Relaxed surfaces of ThLi8Te6 (R-3)

Miller indices refer to the conventional cell with roughly a = 7.8 Å, c = 22.0 Å. A slab's termination, or an adsorbate's site, needn't be the most stable one. Unless it was free, the lattice is the bulk crystal's, which may come from another functional.

A (10-17) slab (32 Li, 24 Te and 4 Th atoms), relaxed in r2SCAN+rVV10:
60
Lattice="7.7686 0 0 -3.8843 17.3126 0 0 0 30.992" pbc="T T F"
Li 3.248 16.53 7.826
Te -2.176 15.95 8.845
Li 2.82 1.089 8.913
Te 5.502 0.771 9.265
Li 6.578 3.158 9.973
Te 1.429 2.77 10.542
Li 0.196 15.966 10.57
Li 2.636 5.134 10.786
Th -3.762 17.271 11.165
Te 5.203 4.806 11.587
Li -1.227 7.143 11.785
Te 2.547 14.586 11.768
Li 3.775 2.244 12.419
Te 1.347 6.845 12.435
Li 2.568 9.262 12.655
Li -2.735 14.311 12.855
Te -1.266 16.622 12.957
Li 0.102 4.025 13.155
Te 5.16 8.849 13.345
Li -1.289 11.116 13.647
Te 6.502 1.297 13.705
Li 1.356 16.155 13.66
Th 3.876 6.126 14.106
Li 2.516 13.298 14.244
Te 1.274 10.873 14.373
Li 1.271 0.939 14.735
Te 2.565 3.371 14.811
Li 0.09 8.141 15.067
Te -2.588 12.92 15.209
Li 5.208 2.907 15.523
Li -1.324 15.394 15.469
Te 6.473 5.382 15.783
Li 3.794 10.161 15.925
Te 1.319 14.93 16.181
Li 6.497 0.05 16.257
Te 2.61 7.428 16.619
Li 1.368 5.003 16.748
Th 0.008 12.175 16.886
Li 2.529 2.146 17.332
Li 5.173 7.185 17.345
Te -2.618 17.004 17.287
Te -1.276 9.453 17.647
Li 3.783 14.277 17.837
Te 5.151 1.679 18.035
Li 6.619 3.99 18.137
Li 1.316 9.039 18.337
Te 2.537 11.456 18.557
Li 0.109 16.057 18.573
Te 1.337 3.715 19.224
Li 5.111 11.158 19.207
Te -1.318 13.495 19.405
Th -0.122 1.03 19.827
Li 1.248 13.168 20.206
Li 3.689 2.336 20.422
Te 2.456 15.531 20.45
Li -2.693 15.143 21.019
Te 2.266 0.218 21.727
Te 6.06 2.351 22.147
Li 1.064 17.212 22.079
Li 0.636 1.772 23.166

A (11-20) slab (24 Li, 18 Te and 3 Th atoms), relaxed in r2SCAN+rVV10 with the first 15 atoms held:
45
Lattice="8.568 0 0 1.5243 11.4646 0 0 0 28.6307" pbc="T T F"
Te 4.715 2.902 13.04
Li 8.56 5.214 13.024
Te 2.379 6.703 13.015
Li 6.184 9.082 12.986
Te 8.582 10.553 13.007
Li 2.308 1.444 13.052
Li 7.381 1.903 14.315
Th 5.046 5.732 14.315
Li 2.712 9.562 14.315
Te 1.511 0.911 15.624
Li 3.909 2.382 15.645
Te 7.713 4.761 15.616
Li 1.532 6.25 15.607
Te 5.378 8.563 15.591
Li 7.784 10.021 15.579
Li 2.207 9.943 7.165
Te 1.46 0.91 7.742
Li 8.437 2.834 8.746
Li 3.626 0.316 9.173
Te 6.081 1.435 9.247
Te 1.479 8.479 9.21
Th 1.556 11.349 10.327
Li 3.743 8.021 10.89
Li 6.447 3.632 11.061
Te 0.491 2.876 11.585
Li 8.838 8.068 11.606
Li 5.206 0.584 11.701
Li 2.756 4.301 11.728
Te 6.459 6.584 11.651
Te 4.335 10.629 11.658
Li 7.337 7.163 16.903
Li 4.886 10.88 16.929
Te 5.758 0.836 16.973
Li 1.255 3.396 17.024
Te 3.634 4.881 16.979
Te 9.601 8.588 17.046
Li 3.645 7.833 17.57
Li 6.35 3.444 17.74
Th 8.536 0.115 18.303
Te 8.613 2.986 19.421
Te 4.012 10.03 19.383
Li 6.467 11.149 19.458
Li 1.655 8.631 19.885
Te 8.632 10.554 20.889
Li 7.886 1.522 21.466

A (4-2-23) slab (48 Li, 36 Te and 6 Th atoms), relaxed in r2SCAN+rVV10 with the first 36 atoms held:
90
Lattice="13.4555 0 0 2.2426 15.1084 0 0 0 28.6702" pbc="T T F"
Te 4.49 1.034 12.299
Te 8.951 1.04 12.323
Te 13.47 1.043 12.331
Te 2.262 5.016 12.594
Te 6.723 5.022 12.618
Te 11.199 5.014 12.586
Li 2.281 2.299 13.325
Li 11.197 2.289 13.289
Li 6.706 2.306 13.353
Li 8.97 7.04 13.401
Th 4.485 7.055 13.397
Li 13.456 7.07 13.393
Li 2.264 11.803 13.441
Li 6.69 11.811 13.468
Li 11.229 11.82 13.505
Te 2.247 9.088 14.176
Te 6.709 9.094 14.2
Te 11.227 9.096 14.208
Te 4.48 13.076 14.494
Te 8.956 13.067 14.463
Te 13.475 13.069 14.47
Li 8.954 10.343 15.166
Li 4.463 10.36 15.23
Li 13.494 10.353 15.202
Th 0 0 15.274
Li 8.97 0.015 15.27
Li 11.235 4.748 15.317
Li 2.204 4.756 15.345
Li 6.728 15.093 15.278
Li 6.744 4.765 15.381
Te 2.224 2.039 16.077
Te 6.742 2.041 16.085
Te 11.218 2.033 16.053
Te 4.471 6.012 16.339
Te 8.989 6.014 16.347
Te 13.451 6.021 16.371
Li 11.315 3.007 8.251
Te 8.831 15.041 8.593
Te 13.496 4.405 8.736
Te 9.001 4.237 8.846
Li 8.151 1.76 9.637
Li 8.991 10.979 9.649
Li 6.41 15.02 9.68
Th 11.247 6.165 9.821
Li 4.446 10.787 9.896
Li 13.52 10.953 9.859
Li 1.832 6.309 10.078
Li 7.075 6.339 10.105
Te 9.027 8.285 10.272
Te 4.508 7.998 10.387
Te 13.393 8.275 10.439
Te 2.283 12.132 10.685
Te 6.676 12.125 10.701
Te 11.27 12.098 10.74
Li 13.499 3.671 11.409
Li 2.267 9.442 11.406
Li 6.747 9.381 11.416
Li 11.172 9.464 11.531
Th 9.04 14.102 11.453
Li 8.979 3.77 11.59
Li 4.5 3.677 11.684
Li 13.707 13.849 11.748
Li 4.039 13.904 11.904
Li 2.689 8.26 16.766
Li 6.476 8.314 16.922
Li 13.441 3.378 16.986
Li 8.961 3.285 17.08
Li 9.011 12.699 17.139
Th 11.143 8.061 17.217
Li 4.442 3.384 17.261
Li 4.461 12.721 17.264
Li 13.436 12.782 17.254
Te 8.913 10.066 17.93
Te 4.445 10.031 17.985
Te 13.507 10.038 17.969
Te 6.79 13.889 18.231
Te 2.22 14.165 18.283
Te 11.156 13.878 18.398
Li 2.653 0.746 18.592
Li 10.865 0.715 18.565
Th 6.694 0.89 18.849
Li 6.663 11.21 18.812
Li 2.282 11.376 18.775
Li 9.79 5.295 19.033
Li 13.773 7.143 18.99
Li 11.192 11.185 19.021
Te 8.94 2.818 19.824
Te 4.445 2.65 19.934
Te 11.353 7.122 20.078
Li 6.625 4.048 20.419

A (4-2-23) slab (72 Li, 54 Te and 9 Th atoms), relaxed in r2SCAN+rVV10 with the first 39 atoms held:
135
Lattice="13.4555 0 0 2.2426 15.1084 0 0 0 34.3008" pbc="T T F"
Li 8.954 10.343 15.166
Li 4.463 10.36 15.23
Li 13.494 10.353 15.202
Th 0 0 15.274
Li 8.97 0.015 15.27
Li 11.235 4.748 15.317
Li 2.204 4.756 15.345
Li 6.728 15.093 15.278
Li 6.744 4.765 15.381
Te 2.224 2.039 16.077
Te 6.742 2.041 16.085
Te 11.218 2.033 16.053
Te 4.471 6.012 16.339
Te 8.989 6.014 16.347
Te 13.451 6.021 16.371
Li 4.469 3.288 17.043
Li 9.009 3.298 17.079
Li 13.434 3.305 17.106
Li 6.728 8.069 17.146
Li 2.243 8.038 17.154
Th 11.213 8.054 17.15
Li 8.992 12.802 17.194
Li 13.417 12.809 17.222
Li 4.502 12.819 17.258
Te 8.975 10.086 17.929
Te 4.5 10.095 17.961
Te 13.436 10.093 17.953
Te 2.228 14.066 18.216
Te 6.747 14.068 18.224
Te 11.208 14.074 18.248
Li 2.226 11.342 18.919
Li 2.243 1.014 19.023
Th 6.728 0.999 19.027
Li 11.213 0.984 19.031
Li 6.766 11.351 18.956
Li 11.191 11.359 18.983
Li 4.507 5.747 19.071
Li 8.932 5.754 19.099
Li 13.472 5.764 19.135
Li 11.319 3.021 8.278
Te 8.866 15.054 8.542
Te 13.519 4.402 8.738
Te 9.031 4.318 8.841
Li 8.095 1.863 9.575
Li 6.426 14.91 9.592
Li 9.062 10.954 9.675
Li 13.576 10.983 9.843
Th 11.303 6.17 9.871
Li 4.497 10.79 9.862
Li 1.851 6.285 10.098
Li 7.128 6.321 10.14
Te 4.53 7.996 10.364
Te 9.076 8.282 10.363
Te 13.442 8.303 10.435
Te 6.745 12.114 10.649
Te 11.324 12.118 10.749
Te 2.35 12.151 10.655
Li 13.525 3.624 11.399
Li 6.763 9.388 11.394
Li 2.316 9.46 11.386
Th 9.088 14.149 11.404
Li 11.236 9.492 11.524
Li 9.033 3.864 11.603
Li 4.502 3.627 11.676
Li 13.75 13.837 11.755
Li 4.122 13.933 11.934
Te 4.424 0.964 12.208
Te 8.974 1.158 12.178
Te 13.444 0.983 12.303
Te 2.275 4.95 12.58
Te 6.717 4.97 12.613
Te 11.326 5.016 12.634
Li 2.249 2.21 13.314
Li 6.69 2.218 13.333
Li 11.223 2.242 13.285
Th 4.482 7.055 13.35
Li 9.002 7.239 13.428
Li 13.462 7.215 13.362
Li 2.268 11.772 13.362
Li 6.717 11.856 13.407
Li 11.217 11.851 13.504
Te 2.255 9.069 14.164
Te 6.707 9.096 14.155
Te 11.228 9.112 14.223
Te 8.967 13.094 14.44
Te 4.482 13.042 14.549
Te 13.479 13.049 14.503
Te 4.488 3.065 19.752
Te 8.947 3.058 19.798
Te 13.459 3.013 19.86
Te 2.263 7.012 20.145
Te 6.716 7.038 20.137
Te 11.197 6.995 20.078
Li 11.209 4.256 20.797
Li 2.254 4.251 20.894
Li 6.702 4.335 20.939
Li 8.964 8.892 20.939
Li 13.424 8.868 20.872
Th 4.489 9.052 20.951
Li 2.28 13.89 20.968
Li 6.721 13.897 20.987
Li 11.203 13.865 21.016
Te 2.253 11.137 21.688
Te 11.1 11.091 21.667
Te 6.696 11.157 21.721
Te 6.74 0.016 21.998
Te 2.304 0.035 22.093
Te 13.452 14.949 22.123
Li 4.849 2.174 22.367
Li 8.676 2.27 22.546
Li 4.468 12.48 22.624
Li 13.393 12.243 22.698
Li 11.19 6.615 22.777
Th 13.338 1.958 22.896
Li 6.654 6.647 22.915
Li 2.207 6.719 22.907
Li 8.901 12.483 22.902
Te 6.62 3.956 23.645
Te 11.102 3.989 23.552
Te 2.225 3.993 23.651
Te 8.984 7.804 23.866
Te 13.35 7.825 23.938
Te 4.441 8.111 23.936
Li 1.842 9.786 24.161
Li 7.12 9.822 24.203
Li 4.474 5.317 24.438
Th 11.123 9.937 24.429
Li 8.85 5.124 24.458
Li 13.364 5.153 24.626
Li 2.544 1.197 24.709
Li 14.331 14.244 24.726
Te 13.395 11.789 25.46
Te 8.907 11.705 25.562
Te 13.56 1.053 25.759
Li 11.107 13.086 26.022
